Relaxed point defects in SrCa3Cu4N4 (P-42m)

Each is one defect in a periodic cell, named by the atoms that it adds and removes. Nearby atoms may have rearranged, and its site needn't be the most stable one. Unless it was free, the lattice is the bulk crystal's, which may come from another functional.

N in place of one Sr atom (Ca12Cu16N17Sr3, charge -5), loosely relaxed in r2SCAN:
48
Lattice="5.212 5.212 -6.9298 5.212 -5.212 -6.9298 -5.212 5.212 -6.9298" pbc="T T T"
Ca 5.165 5.152 -17.38
Ca 2.619 7.704 -17.29
N 6.5 3.845 -15.714
Cu 2.635 5.155 -15.678
Cu 5.193 2.552 -15.598
N 3.891 6.511 -15.537
N 0.01 2.699 -13.863
Sr 0.006 5.088 -13.858
Sr 5.205 5.1 -13.869
Ca 2.538 7.825 -13.894
Ca 2.241 2.372 -13.827
Cu 0.005 7.792 -12.165
Cu 7.86 -0.061 -12.104
N 6.567 1.271 -12.08
Cu 5.229 2.551 -12.13
Cu 2.617 5.15 -12.102
N 1.341 6.501 -12.098
Cu 2.578 -0.052 -12.048
N 3.923 3.845 -12.01
N -1.386 8.959 -11.993
Cu 0.019 2.54 -11.939
N -1.355 3.924 -11.69
N 1.434 1.276 -11.623
Ca 5.158 -0.02 -10.462
Ca 2.549 7.838 -10.486
Ca 2.661 2.628 -10.306
Ca 0.049 5.188 -10.348
Ca 5.251 5.159 -10.343
N 3.78 6.501 -9.162
N 6.56 -1.271 -9.12
Cu 5.204 -2.661 -8.857
N 6.594 3.751 -8.806
Cu 2.632 5.168 -8.754
Cu 2.588 -0.057 -8.695
N 3.873 1.287 -8.697
Cu 0.023 2.551 -8.701
Cu -2.652 5.154 -8.694
N -1.352 6.48 -8.728
Cu 5.204 2.584 -8.63
N 1.348 3.834 -8.603
Ca 2.984 -2.836 -6.971
Ca 2.67 2.614 -6.909
Sr -0.001 5.192 -6.935
N 1.321 1.293 -5.257
N -1.347 3.828 -5.264
Cu -0.026 2.544 -5.163
Cu 2.577 -0.06 -5.114
Ca 2.586 2.5 -3.503

N in place of one Sr atom (Ca12Cu16N17Sr3, charge +2, atomic moments summing to 0.9 μB), loosely relaxed in r2SCAN:
48
Lattice="5.212 5.212 -6.9298 5.212 -5.212 -6.9298 -5.212 5.212 -6.9298" pbc="T T T"
N 3.845 3.841 -18.938
Ca 5.191 5.189 -17.409
Cu 5.294 2.531 -15.675
Cu 2.541 5.273 -15.672
N 3.757 6.657 -15.626
Sr 5.19 5.198 -13.975
Ca 2.489 2.493 -13.885
Ca 2.499 7.911 -13.801
N 3.839 3.821 -12.202
N 3.838 -1.333 -12.072
Cu 2.557 -0.004 -12.054
Cu 7.85 -0.018 -12.093
N 6.577 1.327 -12.084
Cu 5.222 2.596 -12.122
Cu 2.6 5.207 -12.108
N 1.339 6.569 -12.075
Cu -0.02 7.836 -12.075
N 1.317 1.322 -11.998
Cu -0.004 2.569 -12.039
Ca 5.158 5.161 -10.649
Ca 5.212 0.02 -10.395
Ca 2.596 2.582 -10.414
Ca 7.779 2.62 -10.422
Ca 0.026 5.202 -10.403
Ca 2.633 7.787 -10.415
Cu 5.221 -2.614 -8.702
N 1.433 -1.406 -8.728
N 6.531 -1.342 -8.724
Cu 2.659 -0.026 -8.731
N 3.919 1.363 -8.718
Cu -0.048 2.654 -8.736
Cu 4.996 2.835 -8.652
N 1.38 3.858 -8.694
Cu 2.808 5.003 -8.667
Cu -2.6 5.217 -8.686
N -1.331 6.536 -8.724
Ca 2.707 -2.69 -6.881
Sr 5.206 0.008 -6.926
Ca 2.617 2.606 -6.887
Sr 0.015 5.188 -6.93
N 1.307 1.323 -5.192
N 3.867 -1.367 -5.143
Cu 2.582 -0.028 -5.103
Cu -0.047 2.582 -5.113
Ca 2.594 2.596 -3.456
N 0.849 -0.825 -1.494
N -0.861 0.864 -1.51
N 0.392 0.42 -1.222

N in place of one Sr atom (Ca12Cu16N17Sr3, charge -2, atomic moments summing to 0.7 μB), loosely relaxed in r2SCAN:
48
Lattice="5.212 5.212 -6.9298 5.212 -5.212 -6.9298 -5.212 5.212 -6.9298" pbc="T T T"
Ca 5.127 5.191 -17.445
Cu 5.176 2.587 -15.684
N 6.486 3.884 -15.72
N 3.859 6.523 -15.683
Cu 2.59 5.183 -15.647
Ca 7.756 2.533 -13.979
Ca 2.592 2.512 -13.917
Sr 5.194 5.197 -13.884
Ca 2.495 7.844 -13.938
N 0.907 1.469 -12.737
Cu -0.391 2.591 -12.334
Cu 7.86 -0.001 -12.163
N 6.522 1.298 -12.118
Cu 5.165 2.56 -12.117
N 3.871 3.886 -12.071
Cu 2.58 5.193 -12.12
N 1.295 6.521 -12.109
Cu -0.029 7.825 -12.119
Cu 2.903 -0.079 -11.988
N 1.617 1.091 -11.651
Ca 2.557 7.811 -10.481
Ca 5.271 -0.038 -10.403
Ca 7.785 2.568 -10.448
Ca -0.031 5.193 -10.427
Ca 2.679 2.645 -10.346
Ca 5.182 5.204 -10.289
N 6.571 3.8 -8.86
N 3.767 6.607 -8.879
Cu 2.589 -0.023 -8.762
Cu 0.002 2.563 -8.751
N 1.323 3.859 -8.758
N -1.346 6.494 -8.764
Cu 5.159 -2.64 -8.7
N 6.531 -1.371 -8.726
N 3.879 1.304 -8.72
Cu 5.209 2.598 -8.717
Cu -2.655 5.174 -8.72
Cu 2.605 5.208 -8.717
Sr -0.001 5.169 -6.98
Sr 5.17 -0.022 -6.945
Ca 2.68 2.662 -6.927
N -1.327 3.691 -5.312
Cu 2.519 0.023 -5.177
Cu 0.03 2.551 -5.226
N 3.763 -1.239 -5.099
N 1.293 1.308 -5.127
N 3.791 3.783 -5.054
Ca 2.559 2.562 -3.471

N in place of one Sr atom (Ca12Cu16N17Sr3, charge -4, atomic moments summing to 0.8 μB), relaxed in r2SCAN:
48
Lattice="5.212 5.212 -6.9298 5.212 -5.212 -6.9298 -5.212 5.212 -6.9298" pbc="T T T"
Ca 5.179 5.14 -17.392
Ca 2.612 7.713 -17.308
N 6.505 3.845 -15.708
Cu 2.626 5.148 -15.679
Cu 5.192 2.555 -15.597
N 3.888 6.5 -15.584
N 0.003 2.682 -13.861
Sr 5.211 5.118 -13.866
Ca 2.543 7.828 -13.891
Ca 2.28 2.383 -13.816
Cu 0.004 7.794 -12.161
Cu 7.856 -0.064 -12.106
N 6.562 1.266 -12.078
Cu 5.23 2.553 -12.133
Cu 2.616 5.152 -12.103
N 1.339 6.5 -12.103
Cu 2.578 -0.051 -12.048
Cu 0.011 2.54 -11.956
N 3.92 3.846 -12.022
N -1.385 8.964 -11.989
N 1.429 1.297 -11.667
N -1.329 3.914 -11.724
Ca 5.163 -0.009 -10.453
Ca 2.54 7.834 -10.485
Ca 2.674 2.623 -10.313
Ca 5.242 5.141 -10.334
Ca 0.044 5.204 -10.349
N 6.538 -1.293 -9.077
N 3.783 6.514 -9.126
Cu 5.202 -2.669 -8.837
N 6.597 3.753 -8.809
Cu 2.63 5.167 -8.752
Cu 2.593 -0.056 -8.695
N 3.873 1.289 -8.693
Cu 0.019 2.548 -8.701
Cu -2.647 5.151 -8.69
N -1.349 6.478 -8.72
Cu 5.208 2.584 -8.636
N 1.346 3.832 -8.634
Ca 2.934 -2.828 -6.978
Sr 5.213 -0.114 -6.933
Ca 2.667 2.617 -6.907
Sr 0.001 5.19 -6.932
N 1.323 1.285 -5.211
Cu -0.02 2.545 -5.168
N -1.345 3.83 -5.236
Cu 2.585 -0.065 -5.115
Ca 2.598 2.501 -3.49

N in place of one Ca atom (Ca11Cu16N17Sr4, charge +1), loosely relaxed in r2SCAN:
48
Lattice="5.212 5.212 -6.9298 5.212 -5.212 -6.9298 -5.212 5.212 -6.9298" pbc="T T T"
Ca 5.172 5.187 -17.31
Cu 5.043 2.76 -15.659
N 6.504 3.861 -15.603
Cu 2.772 5.002 -15.63
N 3.81 6.503 -15.618
N 3.461 1.735 -15.448
N 1.742 3.419 -15.431
N 2.198 2.163 -15.156
Sr 5.064 0.13 -13.854
Sr 0.16 0.162 -13.859
Sr 0.156 5.063 -13.864
Sr 5.19 5.2 -13.786
N 3.888 -1.31 -12.082
Cu 7.82 0.018 -12.146
N 6.529 1.342 -12.105
N -1.302 3.891 -12.098
N 1.328 6.53 -12.097
Cu 0.008 7.82 -12.124
Cu 0.013 2.583 -11.968
Cu 5.214 2.66 -12.02
Cu 2.654 5.228 -11.989
Cu 2.581 0.003 -11.941
N 1.261 1.258 -11.813
N 4.01 4.017 -11.824
Ca 5.201 0.053 -10.482
Ca 0.029 5.185 -10.47
Ca 2.628 2.629 -10.446
Ca 7.823 2.578 -10.42
Ca 2.571 7.826 -10.41
Cu 5.168 -2.572 -8.798
Cu -2.571 5.187 -8.806
N 3.862 -3.846 -8.695
Cu 2.653 -0.058 -8.731
N 3.963 1.263 -8.723
Cu -0.073 2.628 -8.728
Cu 5.286 2.552 -8.731
N -3.834 3.878 -8.702
N 1.25 3.924 -8.73
Cu 2.525 5.286 -8.718
Ca 2.626 2.626 -7.045
Ca 2.598 -2.581 -6.919
Ca -2.598 2.601 -6.923
N 3.903 3.908 -5.34
N 1.381 1.383 -5.234
Cu 2.652 0.033 -5.106
Cu 0.021 2.642 -5.073
Ca 2.668 2.67 -3.758
Ca 0.059 0.063 -3.408

N in place of one Ca atom (Ca11Cu16N17Sr4, charge -1, atomic moments summing to 1.5 μB), loosely relaxed in r2SCAN:
48
Lattice="5.212 5.212 -6.9298 5.212 -5.212 -6.9298 -5.212 5.212 -6.9298" pbc="T T T"
N 3.986 4.399 -18.455
Ca 2.665 2.618 -17.32
Cu 2.618 5.299 -15.764
Cu 5.276 2.612 -15.625
Ca 2.687 2.671 -13.924
Sr 0.057 5.128 -13.892
Sr -0.017 0.049 -13.759
Sr 5.272 0.027 -13.847
N 1.476 1.503 -12.294
Cu 0.085 7.558 -12.289
Cu 2.607 0.064 -12.093
N 6.523 1.417 -12.051
N 3.934 3.906 -12.083
N 3.897 -1.281 -12.04
Cu 0.032 2.609 -12.017
Cu 5.232 2.67 -12.02
N -1.297 3.922 -12.028
Cu 2.676 5.184 -12.045
N 1.453 6.49 -11.976
Cu 7.864 0.37 -11.545
Ca 5.184 0.034 -10.383
Ca 2.592 2.559 -10.44
Ca 0.04 5.208 -10.37
Ca 2.595 -2.54 -10.344
Ca -2.599 2.782 -10.286
Cu 5.245 -2.604 -8.785
N 6.586 -1.323 -8.783
Cu -0.018 2.612 -8.781
Cu 2.613 -0.042 -8.713
N 3.901 1.304 -8.743
Cu 5.206 2.628 -8.653
N 1.358 3.876 -8.734
Cu 2.652 5.196 -8.743
Cu -2.608 5.268 -8.657
N -1.287 6.553 -8.74
N 1.474 -1.457 -8.506
N -1.475 1.525 -8.544
Sr -0.011 0.026 -7.05
Ca 2.52 2.464 -7.091
Ca 2.668 -2.607 -6.853
Ca -2.598 2.682 -6.863
N 3.888 3.457 -5.481
N 1.336 1.354 -5.151
Cu 2.635 0.041 -5.135
Cu 0.021 2.646 -5.105
Ca 0.018 0.026 -3.456
N -1.296 1.329 -1.78
N 1.28 -1.24 -1.726

N in place of one Ca atom (Ca11Cu16N17Sr4, charge -3), loosely relaxed in r2SCAN:
48
Lattice="5.212 5.212 -6.9298 5.212 -5.212 -6.9298 -5.212 5.212 -6.9298" pbc="T T T"
Ca 5.18 5.124 -17.246
Cu 2.62 5.204 -15.752
Cu 5.267 2.576 -15.689
Sr 5.175 0.095 -13.898
Sr 0.184 5.025 -13.911
Sr 0.187 0.184 -13.824
Sr 5.183 5.11 -13.841
Cu 7.873 0 -12.11
N 6.592 1.34 -12.087
N 1.422 6.547 -12.115
Cu 0.074 7.817 -12.144
N -1.279 9.079 -12.126
Cu 2.621 0.002 -11.985
Cu 0.053 2.592 -12.006
Cu 5.265 2.63 -12.05
Cu 2.707 5.21 -12.02
N -1.271 3.937 -11.761
N 4.045 3.973 -11.828
N 1.286 1.204 -11.649
Ca 5.18 0.08 -10.487
Ca -2.571 2.576 -10.36
Ca 2.675 2.617 -10.392
Ca 0.172 5.199 -10.417
Ca -2.537 7.8 -10.412
N 6.497 -1.212 -9.155
N -1.167 6.446 -8.976
N 3.939 6.483 -9.037
Cu 5.266 -2.598 -8.794
Cu -2.505 5.21 -8.783
N 1.384 -1.348 -8.718
Cu 2.661 -0.004 -8.695
N -1.303 1.321 -8.655
N 3.934 1.34 -8.678
Cu 0.046 2.596 -8.677
Cu 5.286 2.604 -8.66
N -3.789 3.872 -8.683
N 1.408 3.851 -8.653
Cu 2.68 5.199 -8.705
Ca 2.68 -2.609 -6.939
N 4.936 -2.609 -6.934
Ca -2.554 2.603 -6.936
Ca 2.688 2.603 -6.938
Cu 2.681 0.006 -5.171
N 1.41 1.355 -5.22
Cu 0.049 2.611 -5.2
N -1.301 3.885 -5.219
Ca 0.174 0.011 -3.453
Ca -2.566 2.632 -3.515

N in place of one Ca atom (Ca11Cu16N17Sr4, charge -5), loosely relaxed in r2SCAN:
48
Lattice="5.212 5.212 -6.9298 5.212 -5.212 -6.9298 -5.212 5.212 -6.9298" pbc="T T T"
N 3.958 3.967 -18.85
Cu 2.612 5.249 -15.761
N 3.822 1.427 -15.663
Cu 5.244 2.605 -15.741
N 1.407 3.861 -15.691
N 6.71 3.674 -15.636
N 3.667 6.728 -15.629
Sr 5.183 0.11 -13.86
Ca 2.638 2.641 -13.856
Sr 0.125 5.169 -13.861
N 1.297 1.274 -12.408
N 3.939 3.947 -12.234
Cu 2.619 0.031 -12.137
N 6.577 1.382 -12.074
Cu 0.062 2.609 -12.133
N 1.372 6.585 -12.082
Cu 7.847 0.026 -11.998
Cu 5.194 2.634 -12.023
Cu 2.634 5.207 -12.031
Cu 0.014 7.853 -12.023
Ca 5.208 -0.001 -10.4
Ca -2.576 2.693 -10.424
Ca 0.012 5.228 -10.414
Ca 5.173 5.163 -10.428
Ca 0.21 0.209 -10.337
Cu 5.253 -2.586 -8.781
Cu 2.702 -0.037 -8.774
Cu 5.303 2.59 -8.836
Cu -0.005 2.723 -8.78
Cu -2.574 5.24 -8.772
Cu 2.607 5.292 -8.815
N 1.172 4.215 -8.678
N 4.217 1.157 -8.648
N 1.283 1.288 -8.643
Ca 2.624 2.579 -7.53
Ca 2.68 -2.617 -6.982
Sr 0.045 0.083 -7.044
Ca -2.611 2.682 -6.981
Sr 5.133 5.126 -6.989
N 3.911 -1.329 -5.207
Cu 2.65 0.041 -5.161
Cu 0.059 2.633 -5.159
N -1.31 3.886 -5.198
N 1.306 1.285 -5.003
Ca -2.529 2.613 -3.5
Ca 2.629 2.63 -3.508
N 1.332 -1.264 -1.844
N -1.236 1.321 -1.842

N in place of one Ca atom (Ca11Cu16N17Sr4, charge -2, atomic moments summing to 0.9 μB), loosely relaxed in r2SCAN:
48
Lattice="5.212 5.212 -6.9298 5.212 -5.212 -6.9298 -5.212 5.212 -6.9298" pbc="T T T"
Ca 5.195 5.121 -17.254
Cu 5.265 2.58 -15.693
Cu 2.624 5.202 -15.743
Sr 5.177 0.087 -13.897
Sr 0.151 5.069 -13.893
Sr 0.15 0.138 -13.84
Sr 5.181 5.119 -13.839
Cu 7.872 0.002 -12.101
N 6.596 1.343 -12.087
N 1.425 6.552 -12.122
Cu 0.077 7.821 -12.137
N -1.276 9.084 -12.117
Cu 2.622 0.003 -11.99
Cu 0.074 2.595 -12.044
Cu 5.264 2.628 -12.046
Cu 2.706 5.209 -12.027
N -1.262 3.937 -11.764
N 4.04 3.969 -11.839
N 1.293 1.217 -11.702
Ca 5.196 0.084 -10.478
Ca -2.575 2.588 -10.36
Ca 2.686 2.623 -10.39
Ca 0.171 5.212 -10.416
Ca -2.527 7.795 -10.416
N 6.506 -1.224 -9.1
N -1.173 6.452 -8.966
Cu 5.291 -2.605 -8.755
Cu -2.509 5.215 -8.776
N 1.386 -1.347 -8.718
Cu 2.661 -0.006 -8.702
N -1.3 1.31 -8.676
N 3.937 1.335 -8.687
Cu 0.047 2.592 -8.685
Cu 5.287 2.602 -8.668
N 1.406 3.849 -8.664
N -3.787 3.869 -8.679
Cu 2.681 5.197 -8.714
Ca 2.658 -2.61 -6.94
N 4.9 -2.61 -6.935
Ca -2.548 2.603 -6.937
Ca 2.687 2.604 -6.938
Cu 2.682 0.007 -5.168
N 1.407 1.356 -5.211
Cu 0.047 2.612 -5.19
N -1.299 3.895 -5.196
Ca 0.172 -0.002 -3.457
Ca -2.573 2.619 -3.511
N -1.263 1.27 -2.106

N in place of one Ca atom (Ca11Cu16N17Sr4, charge -4, atomic moments summing to 0.8 μB), loosely relaxed in r2SCAN:
48
Lattice="5.212 5.212 -6.9298 5.212 -5.212 -6.9298 -5.212 5.212 -6.9298" pbc="T T T"
Ca 5.175 5.125 -17.236
Cu 2.622 5.207 -15.75
Cu 5.271 2.577 -15.673
Sr 5.184 0.092 -13.899
Sr 0.192 4.994 -13.907
Sr 0.193 0.214 -13.828
Sr 5.184 5.112 -13.837
Cu 7.88 0.004 -12.11
N 6.595 1.341 -12.088
Cu 5.269 2.631 -12.057
N 1.422 6.546 -12.117
Cu 0.075 7.816 -12.147
N -1.277 9.078 -12.126
Cu 2.621 -0.002 -11.983
Cu 0.051 2.593 -11.968
Cu 2.707 5.208 -12.025
N 4.046 3.968 -11.838
N -1.296 3.965 -11.719
N 1.298 1.188 -11.607
Ca 5.175 0.077 -10.498
Ca -2.564 2.576 -10.355
Ca 2.668 2.619 -10.388
Ca 0.169 5.193 -10.41
Ca -2.545 7.799 -10.416
N 6.509 -1.194 -9.196
N 3.915 6.454 -9.082
N -1.166 6.453 -8.965
Cu 5.262 -2.596 -8.834
Cu -2.506 5.214 -8.779
N 1.385 -1.348 -8.715
Cu 2.665 -0.008 -8.694
N 3.936 1.34 -8.678
Cu 0.038 2.595 -8.668
Cu 5.287 2.603 -8.657
N -3.79 3.873 -8.686
Cu 2.671 5.182 -8.726
N -1.305 1.321 -8.63
N 1.399 3.837 -8.634
Ca 2.724 -2.61 -6.939
N 4.962 -2.608 -6.936
Ca -2.564 2.602 -6.938
Ca 2.694 2.604 -6.938
N 1.4 1.369 -5.243
Cu 0.038 2.612 -5.211
N -1.306 3.883 -5.246
Cu 2.67 0.024 -5.148
Ca 0.168 0.017 -3.463
Ca -2.563 2.629 -3.519

N in place of one Cu atom (Ca12Cu15N17Sr4, charge +2), loosely relaxed in r2SCAN:
48
Lattice="5.212 5.212 -6.9298 5.212 -5.212 -6.9298 -5.212 5.212 -6.9298" pbc="T T T"
N 3.891 3.899 -18.998
Ca 2.627 2.643 -17.295
Ca 2.544 7.729 -17.228
Cu 5.206 2.604 -15.69
N 6.544 3.87 -15.663
Cu 2.621 5.189 -15.657
N 3.878 6.541 -15.647
Ca 7.739 2.511 -13.974
Sr 0.058 5.206 -13.909
Sr 5.171 5.189 -13.883
Sr 5.2 -0.003 -13.85
Sr 0.035 0.067 -13.807
Ca 2.587 2.554 -13.81
Ca 2.598 7.799 -13.846
Cu 2.721 -0.113 -12.057
Cu 7.806 -0.014 -12.071
N 1.507 1.168 -12.07
N 6.583 1.367 -12.084
Cu 5.224 2.617 -12.05
N -0.629 3.193 -12.076
N 3.873 3.871 -12.056
Cu 2.589 5.185 -12.055
N 1.302 6.513 -12.063
Cu -0.036 7.787 -12.059
Ca 5.219 0.003 -10.393
Ca 0.051 0.051 -10.443
Ca 2.566 2.557 -10.426
Ca 2.598 7.802 -10.409
Ca 5.154 5.176 -10.346
Ca 0.093 5.25 -10.314
Cu -2.586 5.185 -8.794
Cu 5.2 -2.602 -8.744
N 6.54 -1.335 -8.721
Cu 2.622 -0.025 -8.675
N 3.882 1.319 -8.717
Cu -0.015 2.614 -8.688
Cu 5.206 2.601 -8.7
N 1.329 3.873 -8.712
N 6.54 3.874 -8.702
Cu 2.607 5.201 -8.702
N -1.33 6.536 -8.719
N 3.867 6.549 -8.729
Ca 2.637 2.643 -6.96
N 3.689 -1.213 -5.124
Cu 2.52 0.068 -5.094
N 1.321 1.326 -5.119
Cu 0.039 2.568 -5.124
N -1.247 3.782 -5.134

N in place of one Cu atom (Ca12Cu15N17Sr4, charge -2), loosely relaxed in r2SCAN:
48
Lattice="5.212 5.212 -6.9298 5.212 -5.212 -6.9298 -5.212 5.212 -6.9298" pbc="T T T"
N 3.941 3.925 -18.972
Ca 2.651 2.617 -17.329
Cu 5.222 2.588 -15.695
N 6.543 3.877 -15.662
Cu 2.613 5.195 -15.625
N 3.879 6.533 -15.63
N 1.317 9.088 -15.557
Sr -0.003 5.115 -13.851
Sr 0.039 0.147 -13.776
Ca 2.572 2.554 -13.792
Ca 2.583 7.8 -13.843
Cu 7.806 -0.029 -12.057
N 1.534 1.216 -12.067
N 6.543 1.302 -12.061
N 3.887 3.874 -12.052
Cu 2.61 5.195 -12.065
N 1.293 6.487 -12.052
Cu 0.012 7.81 -12.062
Cu 2.71 -0.1 -12.01
Cu 5.255 2.628 -12.05
N -0.716 3.075 -12.024
Ca 0.05 0.129 -10.454
Ca -0.036 5.045 -10.476
Ca 5.21 -0.016 -10.398
Ca -2.535 2.609 -10.432
Ca 2.551 2.569 -10.441
Ca 2.574 7.788 -10.397
Ca 5.178 5.178 -10.344
Cu 5.211 -2.617 -8.797
Cu 5.228 2.585 -8.75
Cu -2.609 5.196 -8.833
N 6.558 -1.361 -8.734
Cu 2.629 -0.029 -8.748
N 3.891 1.316 -8.706
Cu -0.009 2.601 -8.665
N 1.329 3.861 -8.71
Cu 2.59 5.203 -8.722
N -1.334 6.538 -8.694
N 3.866 6.539 -8.728
Ca 2.667 -2.636 -6.889
Sr 0.041 -0.008 -6.922
Ca 2.667 2.634 -6.938
Sr -0.036 5.202 -6.934
N 3.641 -1.096 -5.323
N 1.416 1.5 -5.263
N -1.318 3.753 -5.161
Cu -0.01 2.549 -5.054
Cu 2.383 0.034 -4.85

N in place of one Cu atom (Ca12Cu15N17Sr4, charge +1, atomic moments summing to 0.6 μB), loosely relaxed in r2SCAN:
48
Lattice="5.212 5.212 -6.9298 5.212 -5.212 -6.9298 -5.212 5.212 -6.9298" pbc="T T T"
N 3.899 3.902 -18.996
Ca 2.627 2.643 -17.301
Ca 2.603 7.756 -17.272
Cu 5.21 2.602 -15.683
N 6.544 3.873 -15.653
Cu 2.606 5.2 -15.64
N 3.874 6.541 -15.638
Sr 5.213 0.005 -13.864
Ca 7.772 2.532 -13.939
Sr 0.016 5.168 -13.868
Sr 5.181 5.185 -13.885
Ca 2.581 7.799 -13.852
Sr 0.028 0.08 -13.816
Ca 2.582 2.572 -13.811
Cu 2.724 -0.114 -12.059
Cu 7.794 -0.026 -12.063
N 1.521 1.167 -12.076
N 6.574 1.354 -12.075
N -0.597 3.139 -12.092
N 1.298 6.508 -12.053
Cu -0.028 7.793 -12.059
Cu 5.226 2.618 -12.04
N 3.874 3.871 -12.047
Cu 2.604 5.199 -12.046
Ca 5.217 0.003 -10.379
Ca 0.036 0.07 -10.437
Ca 2.559 2.557 -10.428
Ca 5.175 5.191 -10.351
Ca 2.585 7.798 -10.398
Ca 0.052 5.21 -10.34
Cu 5.198 -2.605 -8.765
Cu -2.6 5.198 -8.773
N 6.541 -1.344 -8.719
Cu 2.617 -0.017 -8.693
N 3.876 1.329 -8.71
Cu -0.012 2.606 -8.673
Cu 5.213 2.596 -8.713
N 1.334 3.859 -8.723
N 6.537 3.878 -8.711
Cu 2.609 5.192 -8.719
N -1.337 6.543 -8.734
N 3.866 6.543 -8.722
Ca 2.639 2.642 -6.952
N 3.685 -1.223 -5.128
Cu 2.526 0.08 -5.108
N 1.33 1.352 -5.132
Cu 0.033 2.573 -5.125
N -1.265 3.776 -5.125

N in place of one Cu atom (Ca12Cu15N17Sr4, charge -1, atomic moments summing to 0.7 μB), loosely relaxed in r2SCAN:
48
Lattice="5.212 5.212 -6.9298 5.212 -5.212 -6.9298 -5.212 5.212 -6.9298" pbc="T T T"
N 3.922 3.92 -18.983
Ca 2.645 2.638 -17.3
Cu 5.216 2.599 -15.698
N 3.873 1.342 -15.598
Cu 2.611 5.203 -15.614
N 3.875 6.542 -15.627
N 1.324 9.097 -15.602
Ca 7.828 2.521 -13.905
Sr 0.043 0.124 -13.784
Ca 2.584 2.561 -13.792
Ca 2.571 7.811 -13.848
Cu 7.791 -0.032 -12.056
N 1.526 1.209 -12.061
N 6.557 1.331 -12.052
Cu 2.599 5.188 -12.066
N 1.284 6.481 -12.059
Cu -0.028 7.781 -12.057
Cu 2.728 -0.089 -12.026
Cu 5.226 2.607 -12.032
N -0.709 3.09 -11.957
N 3.895 3.885 -12.05
Ca 0.053 0.113 -10.456
Ca 5.208 -0.01 -10.397
Ca -2.558 2.597 -10.387
Ca 2.562 2.566 -10.431
Ca -0.031 5.073 -10.436
Ca 5.199 5.199 -10.364
Ca 2.574 7.791 -10.412
Cu 5.213 -2.613 -8.793
Cu 2.623 -0.02 -8.753
Cu 5.219 2.602 -8.753
Cu -2.595 5.202 -8.814
N 3.881 6.533 -8.757
N 1.339 -1.34 -8.723
N 6.546 -1.342 -8.716
N 3.887 1.326 -8.694
Cu -0.003 2.6 -8.662
N 1.329 3.868 -8.724
Cu 2.613 5.189 -8.736
Sr 5.198 -0.079 -6.937
Sr 0.038 -0.015 -6.928
Ca 2.644 2.636 -6.933
Sr -0.02 5.198 -6.924
N 3.58 -1.224 -5.385
N 1.359 1.404 -5.193
N -1.31 3.746 -5.171
Cu 0.036 2.594 -5.067
Cu 2.562 0.137 -4.886

Sr in place of one N atom (Ca12Cu16N15Sr5, charge +1), relaxed in r2SCAN:
48
Lattice="5.212 5.212 -6.9298 5.212 -5.212 -6.9298 -5.212 5.212 -6.9298" pbc="T T T"
N 3.897 3.896 -18.796
Ca 3.97 3.965 -16.428
N 3.938 1.516 -15.778
N 1.485 3.917 -15.763
Cu 5.638 2.319 -15.546
Cu 2.298 5.608 -15.532
Sr 5.271 0.009 -13.869
Ca 2.597 2.605 -13.833
Cu 2.78 0.048 -12.314
Cu 5.249 2.625 -12.157
Cu 0.111 2.838 -12.243
N 3.919 3.917 -12.156
Cu 2.608 5.234 -12.153
Cu 7.864 0.024 -12.078
N 6.592 1.35 -12.082
N 1.354 6.593 -12.087
Cu 0.035 7.867 -12.071
Sr 0.458 0.477 -10.718
Ca 5.23 0.023 -10.476
Ca 2.721 2.739 -10.457
Ca 0.023 5.227 -10.463
Ca 5.199 5.197 -10.474
N 1.31 -1.259 -8.869
N -1.283 1.286 -8.859
Cu 2.702 -0.008 -8.757
N 3.906 1.401 -8.767
Cu 5.315 2.612 -8.772
N 1.37 3.889 -8.757
N -3.827 3.974 -8.769
Cu 2.59 5.308 -8.762
Cu 5.25 -2.518 -8.714
Cu -0.044 2.698 -8.739
Cu -2.492 5.264 -8.702
Sr 0.021 0.02 -6.991
Ca 2.637 2.647 -6.997
Ca 2.705 -2.6 -6.902
Sr 5.2 0.062 -6.939
Ca -2.595 2.703 -6.923
N 1.3 1.294 -5.358
Cu 2.547 -0.028 -5.279
Cu 0.01 2.574 -5.267
N 3.84 -1.27 -5.197
N -1.231 3.862 -5.175
Ca 2.305 2.3 -3.613
Ca 2.631 -2.529 -3.53
Ca -2.52 2.644 -3.533
N -1.261 1.364 -1.836
Sr 0.022 0.017 -0.07

Sr in place of one N atom (Ca12Cu16N15Sr5, charge +3), loosely relaxed in r2SCAN:
48
Lattice="5.212 5.212 -6.9298 5.212 -5.212 -6.9298 -5.212 5.212 -6.9298" pbc="T T T"
N 3.894 3.91 -18.793
Ca 3.907 3.978 -16.438
N 3.926 1.518 -15.768
N 1.48 3.916 -15.763
N 3.932 6.487 -15.787
Cu 5.61 2.349 -15.561
Cu 2.285 5.622 -15.52
Ca 2.673 2.679 -13.922
Cu 2.741 0.16 -12.311
Cu 0.162 2.724 -12.32
N 3.9 3.915 -12.151
N 3.871 -1.29 -12.124
Cu 7.854 0.037 -12.071
N 6.589 1.37 -12.083
Cu 5.22 2.602 -12.137
N -1.273 3.86 -12.112
Cu 2.606 5.243 -12.149
N 1.351 6.599 -12.083
Cu 0.019 7.864 -12.05
Sr 0.476 0.442 -10.605
Ca 5.226 0.025 -10.459
Ca -2.558 2.673 -10.451
Ca 0.026 5.231 -10.456
Ca 5.202 5.198 -10.479
Ca 2.764 2.78 -10.384
N 1.331 -1.265 -8.846
N 3.921 1.392 -8.77
Cu 5.329 2.608 -8.783
N 1.36 3.895 -8.764
N -3.818 3.97 -8.781
Cu 2.595 5.302 -8.766
Cu 5.254 -2.527 -8.696
Cu 2.726 -0.018 -8.711
Cu -0.039 2.689 -8.701
Cu -2.502 5.268 -8.71
Sr 0.018 -0.003 -6.997
Ca 2.635 2.635 -6.984
Sr 0.07 5.236 -6.969
Sr 5.176 5.156 -7.029
Ca 2.69 -2.609 -6.938
Sr 5.214 0.086 -6.946
Ca -2.609 2.693 -6.933
N 1.303 1.288 -5.366
Cu 2.622 -0.04 -5.305
Cu -0.022 2.616 -5.318
Ca 2.293 2.281 -3.617
Ca -2.525 2.636 -3.526
N -1.259 1.365 -1.836
